Relaxed surfaces of Sr3Zn4Sn4 (Immm)

Miller indices refer to the conventional cell with roughly a = 4.6 Å, b = 4.7 Å, c = 27.3 Å. A slab's termination, or an adsorbate's site, needn't be the most stable one. Unless it was free, the lattice is the bulk crystal's, which may come from another functional.

A (013) slab (12 Sn, 9 Sr and 12 Zn atoms), relaxed in r2SCAN+rVV10:
33
Lattice="4.5871 0 0 2.2935 15.1626 0 0 0 28.1183" pbc="T T F"
Sr 4.587 11.522 8.118
Sn 4.587 15.006 8.453
Zn 2.294 13.944 9.112
Zn 2.294 9.174 9.161
Sn 4.587 7.954 9.464
Sr 4.587 2.081 9.745
Sn 2.294 11.565 10.435
Zn 4.587 5.606 10.683
Sn 2.294 4.452 11.099
Zn 4.587 10.174 11.157
Sr 4.587 13.744 11.726
Sr 2.294 7.813 12.242
Sn 2.294 2.022 12.615
Zn 4.587 0.88 13.025
Zn 2.294 11.224 13.163
Sn 4.587 9.895 13.843
Sr 4.587 4.232 14.059
Sn 2.294 13.732 14.275
Zn 4.587 12.403 14.955
Zn 4.587 7.584 15.094
Sn 2.294 6.443 15.503
Sr 2.294 0.651 15.877
Sr 2.294 9.883 16.392
Sn 2.294 4.013 17.02
Zn 2.294 13.453 16.961
Zn 4.587 2.858 17.435
Sn 4.587 12.062 17.684
Sr 4.587 6.383 18.373
Sn 4.587 0.511 18.654
Zn 4.587 9.683 19.007
Zn 4.587 14.454 18.957
Sn 2.294 8.621 19.665
Sr 2.294 12.105 20.001

A (101) slab (24 Sn, 18 Sr and 24 Zn atoms), relaxed in r2SCAN+rVV10:
66
Lattice="9.25 0 0 -2.3125 13.6761 0 0 0 28.9663" pbc="T T F"
Sr 6.935 13.542 7.982
Zn 1.335 2.823 8.212
Zn 7.907 2.825 8.216
Sn 2.266 5.33 8.501
Sn 6.987 5.338 8.528
Zn 4.622 6.472 8.917
Zn 0.007 6.626 8.923
Sr 2.298 9.179 9.261
Sr 6.949 9.17 9.302
Sn -0.008 11.788 9.59
Sn 4.624 11.787 9.577
Sn 2.423 0.973 10.037
Sn 6.825 0.971 10.04
Sr 4.627 3.572 10.537
Sr -0.003 3.668 10.867
Zn 2.315 6.176 11.136
Zn 6.926 6.186 11.166
Sn 0.004 7.805 11.338
Sn 4.612 7.801 11.279
Zn -0.003 10.392 11.796
Zn 4.626 10.392 11.779
Sr 2.311 12.885 12.15
Sr 6.936 12.879 12.206
Zn 2.268 1.762 12.547
Zn 6.978 1.768 12.548
Sn 2.346 4.359 13.16
Sn 6.915 4.358 13.191
Zn 0.001 5.893 13.332
Zn 4.633 5.902 13.263
Sr 2.312 8.541 13.798
Sr 6.934 8.556 13.788
Sn -0.003 11.121 14.287
Sn 4.625 11.117 14.282
Sn 2.316 0.247 14.679
Sn 6.937 0.251 14.684
Sr 0.001 2.827 15.168
Sr 4.629 2.812 15.178
Zn 2.311 5.475 15.634
Zn 6.929 5.466 15.704
Sn -0.033 7.009 15.806
Sn 4.648 7.01 15.775
Zn 0.044 9.607 16.419
Zn 4.585 9.601 16.418
Sr 2.314 12.165 16.76
Sr 6.939 12.159 16.817
Zn 2.315 0.976 17.17
Zn 6.937 0.977 17.187
Sn 2.309 3.563 17.628
Sn 6.95 3.567 17.687
Zn -0.002 5.192 17.83
Zn 4.637 5.183 17.8
Sr 2.316 7.7 18.099
Sr 6.936 7.796 18.429
Sn -0.111 10.396 18.929
Sn 4.737 10.397 18.926
Sn 0.008 13.257 19.377
Sn 4.626 13.258 19.389
Sr 0.015 2.189 19.705
Sr 4.614 2.198 19.664
Zn 2.306 4.743 20.043
Zn 6.94 4.897 20.049
Sn 4.575 6.031 20.438
Sn 0.047 6.038 20.465
Zn 3.655 8.543 20.75
Zn 0.978 8.546 20.754
Sr 2.315 11.502 20.984

A (112) slab (32 Sn, 24 Sr and 32 Zn atoms), relaxed in r2SCAN+rVV10 with the first 36 atoms held:
88
Lattice="13.028 0 0 -0.0268 13.8702 0 0 0 28.07" pbc="T T F"
Sr 4.953 2.052 11.827
Sr 11.467 2.052 11.827
Sn 1.696 3.178 12.099
Sn 8.21 3.178 12.099
Sn 0.054 10.193 12.118
Sn 6.568 10.193 12.118
Sr 3.311 11.576 12.452
Sr 9.825 11.576 12.452
Sn 4.953 6.104 12.806
Sn 11.467 6.104 12.806
Sn 0.054 12.958 12.786
Sn 6.568 12.958 12.786
Sr 1.696 7.23 13.077
Sr 8.21 7.23 13.077
Zn 4.953 8.652 13.421
Zn 11.467 8.652 13.421
Zn 0.081 4.245 14.032
Zn 6.595 4.245 14.032
Zn 3.338 4.272 14.038
Zn 9.852 4.272 14.038
Zn 4.953 13.735 14.649
Zn 11.467 13.735 14.649
Sr 1.722 1.287 14.993
Sr 8.236 1.287 14.993
Sn 4.979 2.413 15.264
Sn 11.493 2.413 15.264
Sn 3.338 9.429 15.284
Sn 9.852 9.429 15.284
Sr 0.081 10.811 15.618
Sr 6.595 10.811 15.618
Sn 1.722 5.339 15.971
Sn 8.236 5.339 15.971
Sn 3.338 12.194 15.952
Sn 9.852 12.194 15.952
Sr 4.979 6.465 16.243
Sr 11.493 6.465 16.243
Zn 0.548 5.316 8.006
Zn 2.982 5.348 8.03
Zn 11.733 1.372 8.706
Sr 1.819 2.496 8.74
Sr 8.282 3.064 8.737
Sn 5.045 4.024 8.821
Sn 11.492 4.015 8.753
Zn 5.421 1.342 8.894
Sn 3.519 10.826 8.916
Sn 9.977 10.881 8.954
Sr 0.057 12.243 9.312
Sr 6.599 12.152 9.3
Sn 9.742 13.653 9.417
Sn 3.334 13.569 9.491
Sn 8.262 6.789 9.604
Sn 1.739 7.017 9.728
Sr 5.02 7.864 9.828
Sr 11.45 7.901 9.812
Zn 8.344 9.325 10.326
Zn 1.831 9.512 10.344
Zn 0.085 5.021 10.804
Zn 3.332 4.984 10.835
Zn 9.881 5.031 10.852
Zn 6.601 5.098 10.869
Zn 7.942 0.697 11.132
Zn 1.738 0.601 11.428
Zn 8.194 7.916 16.642
Zn 1.99 7.82 16.938
Zn 3.331 3.419 17.201
Zn 0.051 3.486 17.218
Zn 6.6 3.533 17.235
Zn 9.847 3.496 17.266
Zn 8.074 12.875 17.726
Zn 1.561 13.062 17.744
Sr 4.912 0.653 18.242
Sr 11.51 0.616 18.258
Sn 8.193 1.5 18.342
Sn 1.67 1.728 18.466
Sn 6.572 8.818 18.579
Sn 0.163 8.734 18.653
Sr 9.848 10.144 18.758
Sr 3.306 10.235 18.77
Sn 12.956 11.506 19.116
Sn 4.887 4.493 19.249
Zn 4.511 7.175 19.176
Sn 6.387 11.561 19.154
Sn 11.468 4.502 19.317
Sr 1.65 5.453 19.333
Sr 8.113 6.021 19.33
Zn 11.227 7.145 19.364
Zn 6.951 3.169 20.04
Zn 9.384 3.201 20.064
